Relaxed structures: GaAs/In0.75Ga0.25As on In0.375Ga0.625As(001)

Each layer is strained to the substrate's lattice, and an alloy is one quasirandom cell.

Bulk In0.75Ga0.25As, strained in its (001) plane (16 As, 4 Ga and 12 In atoms), relaxed in r2SCAN+rVV10:
32
Lattice="8.2222 0 0 0 8.2222 0 0 0 12.3002" pbc="T T T"
In 4.127 0.022 0.745
In 8.205 0.027 0.734
Ga 4.131 4.09 0.743
In 8.208 4.089 0.732
As 2.166 4.096 2.211
As 6.062 4.109 2.237
As 2.063 0.007 2.309
As 6.16 0 2.334
In 2.121 2.077 3.867
In 6.104 2.08 3.872
In 2.125 6.14 3.871
In 6.11 6.142 3.875
As 0.001 2.067 5.351
As 8.218 6.156 5.377
As 4.113 2.057 5.563
As 4.131 6.164 5.588
In 8.197 0.017 6.945
In 8.198 4.096 6.944
Ga 4.127 0.017 6.962
Ga 4.13 4.094 6.957
As 2.155 -0.001 8.394
As 2.148 4.112 8.368
As 6.058 0.094 8.486
As 6.07 4.02 8.461
In 2.101 2.072 9.968
Ga 6.104 2.075 9.965
In 2.115 6.15 9.968
In 6.113 6.153 9.969
As 8.119 2.057 11.38
As 4.2 2.149 11.527
As 0.005 6.17 11.477
As 4.113 6.07 11.623

A superlattice of the two layers (48 As, 29 Ga and 19 In atoms), relaxed in r2SCAN:
96
Lattice="8.2222 0 0 0 8.2222 0 0 0 34.9561" pbc="T T T"
Ga 0.005 4.115 0.694
Ga 4.107 4.115 0.696
Ga 0.005 8.217 0.651
Ga 4.107 8.217 0.686
As 6.174 8.217 2.042
As 2.055 4.113 2.068
As 6.168 4.115 2.059
As 2.049 8.22 2.05
Ga 2.054 2.052 3.427
Ga 6.17 2.052 3.419
Ga 2.054 6.169 3.431
Ga 6.17 6.169 3.426
As 4.114 2.053 4.794
As 8.221 2.054 4.797
As 0 6.168 4.802
As 4.113 6.169 4.798
Ga 0 0 6.17
Ga 4.113 0 6.169
Ga 0 4.11 6.17
Ga 4.113 4.11 6.169
As 2.056 0.001 7.537
As 6.168 0 7.538
As 2.055 4.111 7.542
As 6.169 4.111 7.543
Ga 2.055 2.052 8.911
Ga 6.169 2.052 8.911
Ga 2.055 6.17 8.911
Ga 6.169 6.17 8.911
As 0.001 2.046 10.287
As 4.112 2.052 10.277
As 0.001 6.177 10.288
As 4.112 6.17 10.278
Ga 0 4.111 11.639
Ga 4.113 4.111 11.64
Ga 0.001 0.001 11.684
Ga 4.113 0.001 11.655
As 2.075 0.001 13.046
As 6.15 0.002 13.05
As 2.055 4.111 13.003
As 6.169 4.11 13.007
Ga 2.069 2.076 14.4
Ga 6.157 2.076 14.407
Ga 2.068 6.147 14.396
Ga 6.157 6.147 14.4
As 0.006 2.06 15.741
As 0.004 6.164 15.732
As 4.109 2.148 15.795
As 4.111 6.074 15.786
In 0.008 4.116 17.337
Ga 4.108 4.116 17.273
In 0.008 8.219 17.329
In 4.107 8.218 17.278
As 2.184 4.126 18.791
As 6.044 4.116 18.77
As 2.083 8.206 18.89
As 6.143 8.218 18.867
In 2.129 2.079 20.41
In 6.096 2.081 20.401
In 6.101 6.142 20.415
In 2.133 6.141 20.466
As 8.219 2.07 21.879
As 8.204 6.156 21.927
As 4.117 2.058 22.104
As 4.146 6.165 22.15
Ga 4.129 0.022 23.504
In 8.193 0.024 23.48
Ga 4.132 4.09 23.501
In 8.194 4.091 23.485
As 2.154 0.001 24.925
As 2.148 4.109 24.903
As 6.056 0.096 25.021
As 6.067 4.017 25.001
In 2.107 2.069 26.499
Ga 6.098 2.072 26.495
In 2.123 6.152 26.498
In 6.107 6.154 26.498
As 8.116 2.056 27.887
As 0.004 6.172 27.986
As 4.203 2.144 28.065
As 4.115 6.074 28.166
In 8.198 0.03 29.531
In 8.202 4.086 29.526
In 4.131 0.024 29.595
Ga 4.133 4.085 29.578
As 2.14 4.08 31.01
As 2.034 0.021 31.118
As 6.083 4.104 31.056
As 6.185 0.003 31.165
In 2.069 6.134 32.636
In 2.068 2.081 32.686
In 6.156 2.084 32.7
In 6.156 6.135 32.689
As 0.005 2.078 34.277
As 4.107 2.061 34.301
As 0.015 6.142 34.256
As 4.098 6.16 34.28
